Relaxed structures from a DFT study of Fe on Si's site at the Frank partial of interstitial type in Si (Fd-3m)

They can include metastable forms and reference structures, such as a clean host or a free molecule. Learned potentials proposed many of the starting structures, and made any amorphous part.

The defect in the dipole's cell (FeSi623, charge +2, net moment 2 μB), relaxed in r2SCAN:
624
Lattice="20.0514 -20.3168 -0.0005 20.2121 20.3168 -0.0013 0 0 15.3992" pbc="T T T"
Si 25.362 -12.388 0.021
Si 18.654 -9.754 0.021
Si 14.122 -9.166 0.011
Si 20.902 -9.006 0.037
Si 14.141 -6.772 0.046
Si 30.039 6.463 0.003
Si 25.575 6.781 0.034
Si 18.802 9.021 0.034
Si 25.588 9.174 0
Si 21.051 9.77 0.013
Si 14.332 12.403 0.019
Si 16.608 12.977 -0.001
Si 25.376 -10.044 0.051
Si 27.663 -9.518 0.089
Si 27.657 -7.134 0.095
Si 20.927 -6.655 0.071
Si 29.922 -6.559 0.096
Si 23.206 -5.968 0.083
Si 16.375 -5.896 0.065
Si 29.941 -4.164 0.113
Si 23.252 -3.594 0.115
Si 16.39 -3.516 0.112
Si 25.537 -2.884 0.126
Si 11.805 -2.814 0.12
Si 18.67 -2.736 0.116
Si 21.051 2.751 0.112
Si 27.911 2.811 0.071
Si 23.332 3.529 0.099
Si 16.46 3.603 0.128
Si 23.34 5.91 0.055
Si 16.501 5.979 0.09
Si 9.779 6.561 0.124
Si 18.781 6.669 0.069
Si 12.046 7.14 0.108
Si 12.039 9.525 0.088
Si 14.325 10.056 0.052
Si 25.488 -0.466 0.198
Si 18.725 -0.364 0.177
Si 21.005 0.379 0.169
Si 14.172 2.894 0.159
Si 9.763 4.161 0.174
Si 27.73 0.326 0.254
Si 14.182 0.474 0.271
Si 11.919 -0.296 0.424
Fe 31.012 1.113 1.428
Si 8.296 -1.342 1.475
Si 6.008 -1.136 1.605
Si 33.541 -0.987 1.743
Si 5.949 1.127 1.669
Si 33.306 1.324 1.747
Si 3.838 1.96 1.75
Si 22.076 18.349 1.743
Si 19.725 -19.141 1.766
Si 6.386 -4.773 1.842
Si 8.503 -3.639 1.841
Si 35.697 -1.853 1.778
Si 37.787 1.988 1.751
Si 22.127 16.007 1.839
Si 19.927 19.165 1.766
Si 24.12 -16.056 1.879
Si 17.566 -15.986 1.853
Si 19.762 -15.194 1.868
Si 13.092 -13.197 1.889
Si 26.445 -13.247 1.945
Si 19.762 -12.861 1.905
Si 15.275 -12.226 1.902
Si 21.999 -12.13 1.923
Si 15.282 -9.868 1.933
Si 10.816 -9.577 1.897
Si 17.51 -9.011 1.95
Si 10.863 -7.195 1.891
Si 33.314 -4.724 1.896
Si 35.591 -4.182 1.875
Si 31.365 3.433 1.906
Si 6.367 4.742 1.904
Si 33.345 4.794 1.865
Si 28.861 7.188 1.891
Si 22.2 9.029 1.94
Si 28.903 9.576 1.891
Si 24.429 9.885 1.92
Si 17.703 12.159 1.917
Si 24.434 12.243 1.886
Si 19.939 12.885 1.896
Si 26.617 13.216 1.867
Si 13.248 13.263 1.942
Si 19.93 15.217 1.857
Si 28.742 -10.437 2.017
Si 22.026 -9.792 1.958
Si 24.305 -9.159 1.977
Si 30.996 -7.488 2.014
Si 24.337 -6.788 2.003
Si 17.527 -6.65 1.986
Si 26.626 -6.156 2.018
Si 12.984 -6.031 1.972
Si 19.79 -5.875 1.999
Si 26.699 -3.727 2.035
Si 12.974 -3.594 2.034
Si 19.825 -3.512 2.035
Si 28.999 -3.036 2.035
Si 22.116 -2.783 2.044
Si 15.235 -2.734 2.044
Si 24.5 2.746 2.026
Si 19.895 3.53 2.032
Si 26.768 3.596 2.006
Si 19.924 5.893 1.995
Si 26.738 6.035 1.957
Si 13.112 6.207 2.037
Si 22.187 6.667 1.975
Si 15.394 6.826 2.012
Si 8.7 7.498 2.034
Si 15.412 9.19 1.978
Si 17.687 9.821 1.955
Si 10.959 10.446 2.014
Si 29.09 -0.497 2.085
Si 22.156 -0.408 2.1
Si 24.434 0.35 2.135
Si 17.582 0.423 2.109
Si 17.606 2.799 2.055
Si 10.796 3.155 2.133
Si 13.077 3.799 2.075
Si 15.313 -0.339 2.168
Si 10.877 0.717 2.424
Si 8.823 -0.071 3.338
Si 31.027 0.293 3.48
Si 5.028 -1.928 3.552
Si 7.15 1.595 3.589
Si 34.611 1.962 3.578
Si 20.745 -18.336 3.693
Si 32.469 -1.584 3.72
Si 2.87 -1.157 3.657
Si 36.809 -1.128 3.673
Si 2.833 1.158 3.675
Si 36.77 1.185 3.658
Si 18.9 18.358 3.684
Si 20.835 -15.994 3.787
Si 23.053 -15.255 3.806
Si 16.491 -15.212 3.79
Si 16.445 -12.891 3.823
Si 23.084 -12.94 3.845
Si 18.657 -12.086 3.835
Si 11.964 -10.225 3.825
Si 9.712 -6.543 3.805
Si 5.181 -4.219 3.757
Si 9.73 -4.15 3.789
Si 32.253 -3.887 3.838
Si 7.445 3.882 3.825
Si 30.054 4.125 3.775
Si 34.538 4.255 3.791
Si 30.023 6.532 3.795
Si 32.135 7.727 3.811
Si 25.589 9.174 3.845
Si 27.751 10.238 3.813
Si 21.052 12.111 3.823
Si 27.792 12.607 3.795
Si 23.266 12.918 3.807
Si 16.611 12.974 3.832
Si 23.223 15.24 3.768
Si 16.628 15.294 3.786
Si 18.852 16.015 3.776
Si 25.365 -12.384 3.869
Si 25.38 -10.038 3.9
Si 18.662 -9.745 3.87
Si 27.666 -9.509 3.936
Si 14.125 -9.159 3.859
Si 20.911 -8.996 3.886
Si 27.66 -7.122 3.942
Si 14.142 -6.767 3.894
Si 20.94 -6.645 3.918
Si 29.92 -6.531 3.941
Si 23.222 -5.955 3.931
Si 16.377 -5.893 3.914
Si 27.966 2.836 3.937
Si 23.336 3.529 3.941
Si 23.341 5.91 3.901
Si 16.501 5.98 3.939
Si 18.781 6.67 3.917
Si 25.577 6.781 3.877
Si 18.802 9.022 3.881
Si 12.038 9.526 3.937
Si 21.051 9.77 3.861
Si 14.325 10.055 3.9
Si 14.334 12.401 3.864
Si 29.936 -4.12 3.961
Si 23.277 -3.579 3.958
Si 16.391 -3.514 3.961
Si 25.577 -2.876 3.971
Si 11.803 -2.814 3.969
Si 18.671 -2.734 3.964
Si 25.659 -0.465 4.041
Si 18.727 -0.363 4.024
Si 21.008 0.38 4.013
Si 21.055 2.752 3.957
Si 14.172 2.894 4.008
Si 16.46 3.604 3.977
Si 9.761 4.161 4.024
Si 9.778 6.561 3.974
Si 12.045 7.141 3.958
Si 27.989 0.326 4.119
Si 14.18 0.474 4.12
Si 11.917 -0.296 4.274
Si 8.294 -1.342 5.325
Si 6.005 -1.138 5.455
Si 5.945 1.125 5.52
Si 33.753 1.167 5.537
Si 31.487 1.46 5.477
Si 19.724 -19.141 5.613
Si 35.854 -1.947 5.616
Si 33.753 -1.099 5.587
Si 3.834 1.96 5.601
Si 37.787 1.991 5.598
Si 22.069 18.35 5.588
Si 19.916 19.162 5.609
Si 24.119 -16.056 5.728
Si 17.573 -15.985 5.709
Si 19.767 -15.195 5.72
Si 13.102 -13.172 5.738
Si 10.815 -9.572 5.747
Si 10.862 -7.192 5.741
Si 6.386 -4.773 5.691
Si 35.634 -4.247 5.728
Si 8.503 -3.639 5.691
Si 31.223 3.737 5.743
Si 33.343 4.827 5.72
Si 28.86 7.194 5.73
Si 28.901 9.58 5.735
Si 24.434 12.242 5.734
Si 19.941 12.884 5.744
Si 26.617 13.216 5.715
Si 19.931 15.215 5.704
Si 22.127 16.008 5.687
Si 26.445 -13.246 5.794
Si 19.762 -12.863 5.756
Si 15.283 -12.209 5.751
Si 21.997 -12.136 5.773
Si 15.287 -9.856 5.783
Si 22.019 -9.8 5.808
Si 24.295 -9.174 5.827
Si 17.515 -9.004 5.798
Si 17.532 -6.644 5.834
Si 12.983 -6.029 5.822
Si 19.797 -5.87 5.846
Si 33.34 -4.737 5.758
Si 26.763 3.611 5.847
Si 6.366 4.742 5.753
Si 19.924 5.894 5.843
Si 26.736 6.044 5.805
Si 22.188 6.667 5.822
Si 22.201 9.029 5.788
Si 15.413 9.19 5.826
Si 17.688 9.824 5.801
Si 24.43 9.884 5.767
Si 17.703 12.163 5.761
Si 13.257 13.253 5.792
Si 28.743 -10.433 5.865
Si 30.999 -7.478 5.858
Si 24.318 -6.809 5.855
Si 26.599 -6.193 5.873
Si 26.643 -3.786 5.898
Si 12.973 -3.593 5.884
Si 19.833 -3.507 5.88
Si 28.922 -3.139 5.938
Si 22.128 -2.779 5.886
Si 15.234 -2.734 5.892
Si 22.186 -0.404 5.922
Si 24.48 0.354 5.944
Si 17.607 2.799 5.902
Si 24.504 2.751 5.865
Si 19.897 3.53 5.878
Si 13.076 3.798 5.924
Si 13.112 6.206 5.886
Si 15.394 6.826 5.861
Si 8.7 7.5 5.883
Si 10.959 10.453 5.86
Si 15.312 -0.339 6.016
Si 17.582 0.423 5.955
Si 10.794 3.154 5.983
Si 28.872 -0.699 6.205
Si 10.874 0.716 6.274
Si 8.818 -0.072 7.19
Si 30.883 0.067 7.214
Si 5.024 -1.931 7.402
Si 7.142 1.593 7.441
Si 20.739 -18.339 7.548
Si 32.556 -1.585 7.497
Si 2.866 -1.16 7.506
Si 36.842 -1.139 7.543
Si 2.828 1.156 7.527
Si 36.83 1.177 7.54
Si 34.691 1.964 7.483
Si 20.836 -15.997 7.639
Si 16.485 -15.212 7.638
Si 5.183 -4.223 7.609
Si 9.729 -4.149 7.64
Si 34.53 4.255 7.637
Si 27.791 12.607 7.644
Si 23.224 15.24 7.617
Si 18.864 16.009 7.631
Si 18.926 18.352 7.55
Si 23.054 -15.259 7.658
Si 16.443 -12.891 7.673
Si 23.082 -12.944 7.695
Si 25.363 -12.388 7.719
Si 18.655 -12.088 7.685
Si 11.963 -10.219 7.677
Si 18.658 -9.748 7.721
Si 14.124 -9.155 7.709
Si 20.906 -9.001 7.736
Si 14.142 -6.765 7.744
Si 9.711 -6.541 7.656
Si 32.258 -3.876 7.673
Si 7.443 3.881 7.675
Si 29.963 4.2 7.665
Si 23.341 5.911 7.749
Si 29.992 6.581 7.669
Si 25.574 6.785 7.727
Si 32.13 7.735 7.662
Si 18.803 9.023 7.729
Si 25.587 9.177 7.696
Si 21.053 9.769 7.71
Si 27.75 10.239 7.663
Si 21.053 12.111 7.673
Si 14.338 12.395 7.718
Si 23.267 12.917 7.656
Si 16.619 12.955 7.691
Si 16.647 15.269 7.655
Si 25.377 -10.043 7.75
Si 27.663 -9.517 7.788
Si 27.659 -7.134 7.796
Si 20.931 -6.651 7.769
Si 29.925 -6.555 7.802
Si 23.21 -5.965 7.782
Si 16.378 -5.892 7.763
Si 29.942 -4.157 7.834
Si 23.256 -3.589 7.813
Si 16.393 -3.513 7.808
Si 25.543 -2.882 7.829
Si 11.803 -2.814 7.819
Si 18.674 -2.733 7.809
Si 21.02 0.38 7.843
Si 21.055 2.753 7.803
Si 27.909 2.837 7.795
Si 23.335 3.529 7.786
Si 16.461 3.604 7.825
Si 16.502 5.98 7.788
Si 9.777 6.56 7.823
Si 18.782 6.671 7.765
Si 12.045 7.14 7.806
Si 12.038 9.525 7.783
Si 14.326 10.05 7.751
Si 25.544 -0.46 7.926
Si 18.735 -0.362 7.862
Si 14.172 2.894 7.857
Si 9.76 4.159 7.873
Si 14.18 0.474 7.968
Si 11.917 -0.297 8.122
Si 27.802 0.315 8.05
Si 8.287 -1.344 9.176
Si 31.387 1.365 9.177
Si 5.998 -1.138 9.307
Si 33.738 -1.105 9.428
Si 5.936 1.125 9.374
Si 33.67 1.157 9.357
Si 22.079 18.347 9.447
Si 19.741 -19.145 9.484
Si 6.387 -4.779 9.545
Si 8.502 -3.641 9.543
Si 35.844 -1.947 9.469
Si 3.821 1.956 9.459
Si 37.81 1.989 9.48
Si 31.199 3.661 9.549
Si 22.133 16.005 9.54
Si 19.931 19.16 9.474
Si 24.118 -16.06 9.58
Si 17.57 -15.986 9.557
Si 19.765 -15.198 9.57
Si 26.442 -13.25 9.644
Si 13.09 -13.193 9.583
Si 19.759 -12.866 9.607
Si 15.272 -12.221 9.599
Si 21.994 -12.14 9.623
Si 15.28 -9.865 9.632
Si 10.813 -9.568 9.599
Si 17.508 -9.011 9.648
Si 10.861 -7.19 9.593
Si 33.331 -4.737 9.599
Si 35.627 -4.249 9.575
Si 6.365 4.739 9.603
Si 33.314 4.798 9.56
Si 28.839 7.223 9.6
Si 22.201 9.03 9.639
Si 28.892 9.598 9.598
Si 24.431 9.885 9.62
Si 17.709 12.152 9.618
Si 24.434 12.243 9.587
Si 19.944 12.881 9.597
Si 26.622 13.207 9.572
Si 13.255 13.253 9.641
Si 19.938 15.212 9.56
Si 28.741 -10.442 9.716
Si 22.014 -9.804 9.658
Si 24.289 -9.18 9.677
Si 31.001 -7.498 9.712
Si 24.309 -6.817 9.704
Si 17.525 -6.65 9.684
Si 26.59 -6.204 9.722
Si 12.984 -6.028 9.672
Si 19.786 -5.878 9.696
Si 26.624 -3.798 9.746
Si 12.974 -3.592 9.733
Si 19.819 -3.514 9.731
Si 22.105 -2.786 9.739
Si 15.236 -2.733 9.741
Si 24.476 2.75 9.724
Si 19.896 3.531 9.727
Si 26.734 3.611 9.71
Si 19.925 5.896 9.693
Si 26.725 6.049 9.66
Si 13.112 6.206 9.735
Si 22.189 6.668 9.673
Si 15.395 6.823 9.711
Si 8.698 7.494 9.733
Si 15.415 9.186 9.677
Si 17.691 9.816 9.655
Si 10.96 10.438 9.712
Si 28.903 -3.158 9.786
Si 22.131 -0.409 9.785
Si 17.585 0.424 9.797
Si 24.393 0.352 9.818
Si 17.607 2.8 9.751
Si 10.796 3.153 9.832
Si 13.077 3.798 9.773
Si 15.315 -0.338 9.861
Si 28.821 -0.718 10.046
Si 10.878 0.715 10.123
Si 8.823 -0.072 11.035
Si 30.846 0.074 11.017
Si 5.021 -1.929 11.258
Si 32.518 -1.583 11.333
Si 7.149 1.594 11.286
Si 34.614 1.944 11.319
Si 20.727 -18.342 11.425
Si 2.862 -1.16 11.368
Si 36.829 -1.139 11.397
Si 2.82 1.155 11.393
Si 36.773 1.176 11.386
Si 18.916 18.354 11.405
Si 20.832 -16 11.491
Si 23.051 -15.262 11.507
Si 16.471 -15.222 11.483
Si 16.434 -12.9 11.521
Si 23.078 -12.947 11.546
Si 18.647 -12.095 11.534
Si 11.961 -10.227 11.525
Si 9.713 -6.544 11.51
Si 5.181 -4.221 11.46
Si 9.731 -4.151 11.491
Si 32.245 -3.877 11.516
Si 7.445 3.881 11.524
Si 29.969 4.165 11.491
Si 34.514 4.239 11.476
Si 29.998 6.555 11.507
Si 32.127 7.725 11.507
Si 27.756 10.228 11.537
Si 21.052 12.11 11.527
Si 27.795 12.6 11.508
Si 23.266 12.918 11.509
Si 16.618 12.956 11.541
Si 23.223 15.24 11.473
Si 16.645 15.271 11.501
Si 18.861 16.011 11.479
Si 25.36 -12.393 11.57
Si 25.372 -10.049 11.6
Si 18.652 -9.754 11.57
Si 27.66 -9.525 11.637
Si 14.122 -9.16 11.559
Si 20.9 -9.008 11.586
Si 27.651 -7.143 11.644
Si 14.14 -6.768 11.594
Si 20.923 -6.657 11.618
Si 29.919 -6.57 11.647
Si 23.2 -5.974 11.632
Si 16.375 -5.895 11.614
Si 27.898 2.823 11.64
Si 23.322 3.534 11.643
Si 23.337 5.914 11.604
Si 16.503 5.979 11.639
Si 18.782 6.67 11.618
Si 25.572 6.787 11.584
Si 18.802 9.023 11.585
Si 25.588 9.178 11.55
Si 12.04 9.521 11.636
Si 21.052 9.769 11.563
Si 14.327 10.049 11.6
Si 14.338 12.394 11.565
Si 29.929 -4.177 11.674
Si 23.239 -3.598 11.661
Si 16.389 -3.515 11.66
Si 25.523 -2.897 11.677
Si 11.805 -2.815 11.669
Si 18.668 -2.736 11.663
Si 18.714 -0.364 11.719
Si 20.986 0.381 11.704
Si 21.044 2.753 11.657
Si 14.174 2.895 11.707
Si 16.462 3.603 11.676
Si 9.762 4.159 11.724
Si 9.778 6.559 11.674
Si 12.046 7.138 11.657
Si 25.499 -0.475 11.765
Si 14.186 0.474 11.818
Si 27.748 0.293 11.878
Si 11.921 -0.296 11.972
Si 8.297 -1.342 13.024
Si 31.317 1.333 13.013
Si 6.008 -1.137 13.155
Si 5.952 1.126 13.22
Si 33.605 1.158 13.224
Si 19.683 -19.143 13.347
Si 35.812 -1.937 13.318
Si 33.7 -1.103 13.274
Si 3.842 1.959 13.304
Si 37.73 1.982 13.346
Si 22.06 18.352 13.305
Si 19.904 19.162 13.336
Si 24.12 -16.056 13.43
Si 17.559 -15.993 13.402
Si 19.756 -15.204 13.417
Si 13.086 -13.201 13.429
Si 15.268 -12.225 13.448
Si 10.863 -7.199 13.445
Si 6.386 -4.772 13.394
Si 33.334 -4.737 13.436
Si 35.625 -4.242 13.418
Si 8.504 -3.638 13.392
Si 31.204 3.631 13.379
Si 33.311 4.79 13.404
Si 24.434 12.242 13.438
Si 19.939 12.885 13.449
Si 26.617 13.218 13.421
Si 19.928 15.217 13.413
Si 22.124 16.009 13.392
Si 26.444 -13.248 13.494
Si 19.751 -12.872 13.456
Si 21.987 -12.146 13.473
Si 15.279 -9.869 13.481
Si 22.006 -9.812 13.508
Si 10.815 -9.583 13.452
Si 24.281 -9.191 13.527
Si 17.507 -9.013 13.499
Si 17.524 -6.652 13.535
Si 12.983 -6.033 13.523
Si 19.787 -5.879 13.548
Si 6.367 4.741 13.453
Si 19.924 5.893 13.546
Si 26.732 6.042 13.51
Si 22.186 6.667 13.527
Si 28.878 7.153 13.475
Si 22.2 9.029 13.491
Si 15.413 9.19 13.529
Si 28.91 9.552 13.464
Si 17.688 9.825 13.508
Si 24.429 9.884 13.472
Si 17.701 12.164 13.475
Si 13.255 13.253 13.486
Si 28.742 -10.438 13.567
Si 31.002 -7.495 13.562
Si 24.296 -6.832 13.554
Si 26.572 -6.226 13.571
Si 26.594 -3.831 13.592
Si 12.973 -3.595 13.585
Si 19.819 -3.515 13.584
Si 28.86 -3.207 13.614
Si 22.107 -2.786 13.593
Si 15.235 -2.735 13.593
Si 22.117 -0.409 13.634
Si 17.605 2.799 13.605
Si 24.476 2.75 13.572
Si 19.894 3.529 13.583
Si 26.737 3.613 13.554
Si 13.078 3.799 13.624
Si 13.113 6.206 13.586
Si 15.395 6.826 13.562
Si 8.7 7.496 13.584
Si 10.961 10.441 13.562
Si 15.313 -0.339 13.717
Si 17.582 0.423 13.658
Si 24.374 0.355 13.66
Si 10.797 3.154 13.682
Si 28.742 -0.793 13.812
Si 10.881 0.716 13.972
Si 30.706 -0.037 14.801
Si 8.827 -0.072 14.886
Si 5.029 -1.928 15.102
Si 7.155 1.595 15.138
Si 20.745 -18.338 15.248
Si 32.457 -1.586 15.17
Si 2.873 -1.157 15.209
Si 2.834 1.157 15.226
Si 34.488 1.942 15.223
Si 20.832 -15.996 15.338
Si 16.476 -15.224 15.331
Si 5.181 -4.219 15.308
Si 9.731 -4.15 15.34
Si 36.778 -1.13 15.259
Si 36.679 1.181 15.269
Si 34.517 4.244 15.32
Si 27.793 12.606 15.348
Si 23.223 15.241 15.319
Si 18.847 16.018 15.334
Si 18.877 18.362 15.267
Si 23.051 -15.258 15.357
Si 16.432 -12.902 15.37
Si 23.081 -12.943 15.395
Si 18.646 -12.095 15.384
Si 11.963 -10.24 15.377
Si 9.712 -6.543 15.356
Si 32.254 -3.886 15.351
Si 7.446 3.883 15.374
Si 30.061 4.006 15.396
Si 32.13 7.705 15.363
Si 27.751 10.237 15.371
Si 21.052 12.111 15.375
Si 23.265 12.918 15.358
Si 16.624 15.299 15.364
